Relaxed crystal structures

Zn2SiS2 (Imm2), relaxed in r2SCAN:
{"group": "Imm2", "cell": {"a": 3.811, "b": 19.046, "c": 5.453}, "sites": [["Si", "2a", 0, 0, 0.99], ["Si", "2b", 0, 0.5, 0.7271], ["Zn", "4d", 0, 0.4023, -0.0137], ["S", "4d", 0, 0.0973, 0.7583], ["Zn", "4d", 0, 0.1975, 0.023], ["S", "4d", 0, 0.2957, 0.7683]]}

Zn2SiS2 (Imm2), relaxed in r2SCAN:
{"group": "Imm2", "cell": {"a": 3.817, "b": 57.316, "c": 5.412}, "sites": [["Si", "2a", 0, 0, 0], ["Si", "2b", 0, 0.5, 0.752], ["Si", "4d", 0, 0.4671, 0.0216], ["Si", "4d", 0, 0.0343, 0.7697], ["Zn", "4d", 0, 0.066, 0.0433], ["S", "4d", 0, 0.433, 0.8142], ["Zn", "4d", 0, 0.3996, 0.0783], ["S", "4d", 0, 0.1014, 0.8248], ["Zn", "4d", 0, 0.1343, 0.0758], ["S", "4d", 0, 0.3665, 0.8249], ["Zn", "4d", 0, 0.3331, 0.0752], ["S", "4d", 0, 0.1673, 0.8244], ["Zn", "4d", 0, 0.2004, 0.0755], ["S", "4d", 0, 0.2999, 0.8248], ["Zn", "4d", 0, 0.2667, 0.0754], ["S", "4d", 0, 0.2335, 0.8247]]}

Zn2GeS2 (Imm2), relaxed in r2SCAN:
{"group": "Imm2", "cell": {"a": 3.86, "b": 57.808, "c": 5.453}, "sites": [["Ge", "2a", 0, 0, 0], ["Ge", "2b", 0, 0.5, 0.763], ["Ge", "4d", 0, 0.4658, 0.0337], ["Ge", "4d", 0, 0.037, 0.7933], ["Zn", "4d", 0, 0.0695, 0.0641], ["S", "4d", 0, 0.4299, 0.8198], ["Zn", "4d", 0, 0.3973, 0.0849], ["S", "4d", 0, 0.1035, 0.8279], ["Zn", "4d", 0, 0.1359, 0.0821], ["S", "4d", 0, 0.3647, 0.8282], ["Zn", "4d", 0, 0.3319, 0.0814], ["S", "4d", 0, 0.1685, 0.8277], ["Zn", "4d", 0, 0.2011, 0.0815], ["S", "4d", 0, 0.2991, 0.828], ["Zn", "4d", 0, 0.2664, 0.0814], ["S", "4d", 0, 0.2337, 0.8278]]}

OsSi2S2 (P21/c), relaxed in r2SCAN:
{"group": "P2_1/c", "cell": {"a": 4.747, "b": 4.767, "c": 7.215, "beta": 99.31}, "sites": [["Os", "2a", 0, 0, 0], ["S", "4e", 0.2234, 0.3137, 0.2476], ["Si", "4e", 0.3723, 0.6589, 0.0793]]}

Pt2SiS2 (Pbcn), relaxed in r2SCAN:
{"group": "Pbcn", "cell": {"a": 8.398, "b": 6.482, "c": 6.28}, "sites": [["Pt", "8d", 0.1036, 0.2359, 0.0239], ["S", "8d", 0.1544, 0.3893, 0.3904], ["Si", "4c", 0, 0.9679, 0.25]]}

Zn2SiS2 (Pmn21), relaxed in r2SCAN:
{"group": "Pmn2_1", "cell": {"a": 3.816, "b": 38.166, "c": 5.414}, "sites": [["Si", "2a", 0, 0.024, 0], ["Si", "2a", 0, 0.9735, 0.7504], ["Si", "2a", 0, 0.9247, 0.0177], ["Si", "2a", 0, 0.0757, 0.7668], ["Zn", "2a", 0, 0.1235, 0.0418], ["S", "2a", 0, 0.8737, 0.8131], ["Zn", "2a", 0, 0.8239, 0.0779], ["S", "2a", 0, 0.1769, 0.8244], ["Zn", "2a", 0, 0.2264, 0.0749], ["S", "2a", 0, 0.7743, 0.8239], ["Zn", "2a", 0, 0.7243, 0.0745], ["S", "2a", 0, 0.2761, 0.8238], ["Zn", "2a", 0, 0.3258, 0.0748], ["S", "2a", 0, 0.6744, 0.8241], ["Zn", "2a", 0, 0.6246, 0.0747], ["S", "2a", 0, 0.3756, 0.824], ["Zn", "2a", 0, 0.4253, 0.0749], ["S", "2a", 0, 0.5747, 0.8242], ["Zn", "2a", 0, 0.5249, 0.0749], ["S", "2a", 0, 0.4751, 0.8242]]}

Zn2SiS2 (R3m), relaxed in r2SCAN:
{"group": "R3m", "cell": {"a": 3.814, "c": 47.023}, "sites": [["Si", "3a", 0, 0, 0], ["S", "3a", 0, 0, 0.0488], ["Zn", "3a", 0, 0, 0.3994], ["S", "3a", 0, 0, 0.4482], ["Zn", "3a", 0, 0, 0.7991], ["S", "3a", 0, 0, 0.8479], ["Zn", "3a", 0, 0, 0.1987], ["S", "3a", 0, 0, 0.2475], ["Zn", "3a", 0, 0, 0.5991], ["Si", "3a", 0, 0, 0.6506]]}

Zn2SiS2 (R3m), relaxed in r2SCAN:
{"group": "R3m", "cell": {"a": 3.819, "c": 93.86}, "sites": [["Si", "3a", 0, 0, 0], ["S", "3a", 0, 0, 0.0245], ["Zn", "3a", 0, 0, 0.6998], ["S", "3a", 0, 0, 0.7244], ["Zn", "3a", 0, 0, 0.3997], ["S", "3a", 0, 0, 0.4242], ["Zn", "3a", 0, 0, 0.0995], ["S", "3a", 0, 0, 0.124], ["Zn", "3a", 0, 0, 0.7994], ["S", "3a", 0, 0, 0.8239], ["Zn", "3a", 0, 0, 0.4992], ["S", "3a", 0, 0, 0.5237], ["Zn", "3a", 0, 0, 0.199], ["S", "3a", 0, 0, 0.2235], ["Zn", "3a", 0, 0, 0.8989], ["S", "3a", 0, 0, 0.9234], ["Zn", "3a", 0, 0, 0.5991], ["Si", "3a", 0, 0, 0.6249], ["Si", "3a", 0, 0, 0.2999], ["Si", "3a", 0, 0, 0.3253]]}

Zn2SiS2 (P3m1), relaxed in r2SCAN:
{"group": "P3m1", "cell": {"a": 3.817, "c": 31.317}, "sites": [["Si", "1a", 0, 0, 0], ["S", "1a", 0, 0, 0.0739], ["Zn", "1b", "1/3", "2/3", 0.0998], ["S", "1b", "1/3", "2/3", 0.1732], ["Zn", "1c", "2/3", "1/3", 0.1993], ["S", "1c", "2/3", "1/3", 0.2727], ["Zn", "1a", 0, 0, 0.2987], ["S", "1a", 0, 0, 0.3721], ["Zn", "1b", "1/3", "2/3", 0.3982], ["S", "1b", "1/3", "2/3", 0.4716], ["Zn", "1c", "2/3", "1/3", 0.4976], ["S", "1c", "2/3", "1/3", 0.571], ["Zn", "1a", 0, 0, 0.597], ["S", "1a", 0, 0, 0.6704], ["Zn", "1b", "1/3", "2/3", 0.6964], ["S", "1b", "1/3", "2/3", 0.7698], ["Zn", "1c", "2/3", "1/3", 0.7971], ["Si", "1c", "2/3", "1/3", 0.8747], ["Si", "1b", "1/3", "2/3", 0.8997], ["Si", "1b", "1/3", "2/3", 0.9757]]}

Zn2SiS2 (Cm), relaxed in r2SCAN:
{"group": "Cm", "cell": {"a": 16.676, "b": 3.816, "c": 25.382, "beta": 102.1}, "sites": [["Si", "2a", 0, 0, 0], ["Si", "2a", 0.5732, 0, 0.985], ["Si", "2a", 0.6936, 0, 0.0515], ["Si", "2a", 0.2694, 0, 0.0394], ["Si", "2a", 0.3941, 0, 0.1009], ["Si", "2a", 0.9693, 0, 0.0883], ["Si", "2a", 0.0985, 0, 0.1484], ["Si", "2a", 0.6743, 0, 0.1397], ["Zn", "2a", 0.8019, 0, 0.1986], ["S", "2a", 0.3851, 0, 0.1886], ["Zn", "2a", 0.5101, 0, 0.2497], ["S", "2a", 0.0856, 0, 0.2359], ["Zn", "2a", 0.2152, 0, 0.3001], ["S", "2a", 0.7894, 0, 0.2891], ["Zn", "2a", 0.9138, 0, 0.351], ["S", "2a", 0.4881, 0, 0.3367], ["Zn", "2a", 0.6132, 0, 0.3999], ["S", "2a", 0.187, 0, 0.386], ["Zn", "2a", 0.3125, 0, 0.4492], ["S", "2a", 0.8879, 0, 0.4372], ["Zn", "2a", 0.0132, 0, 0.4997], ["S", "2a", 0.5876, 0, 0.4862], ["Zn", "2a", 0.7129, 0, 0.5493], ["S", "2a", 0.2871, 0, 0.5357], ["Zn", "2a", 0.4124, 0, 0.5985], ["S", "2a", 0.9875, 0, 0.5859], ["Zn", "2a", 0.1128, 0, 0.6487], ["S", "2a", 0.6875, 0, 0.6357], ["Zn", "2a", 0.8129, 0, 0.6988], ["S", "2a", 0.3867, 0, 0.6848], ["Zn", "2a", 0.5121, 0, 0.7473], ["S", "2a", 0.0872, 0, 0.735], ["Zn", "2a", 0.2125, 0, 0.7981], ["S", "2a", 0.7878, 0, 0.7856], ["Zn", "2a", 0.9139, 0, 0.8474], ["S", "2a", 0.4863, 0, 0.8335], ["Zn", "2a", 0.6105, 0, 0.8997], ["S", "2a", 0.1864, 0, 0.8835], ["Zn", "2a", 0.3038, 0, 0.953], ["S", "2a", 0.8848, 0, 0.9365]]}
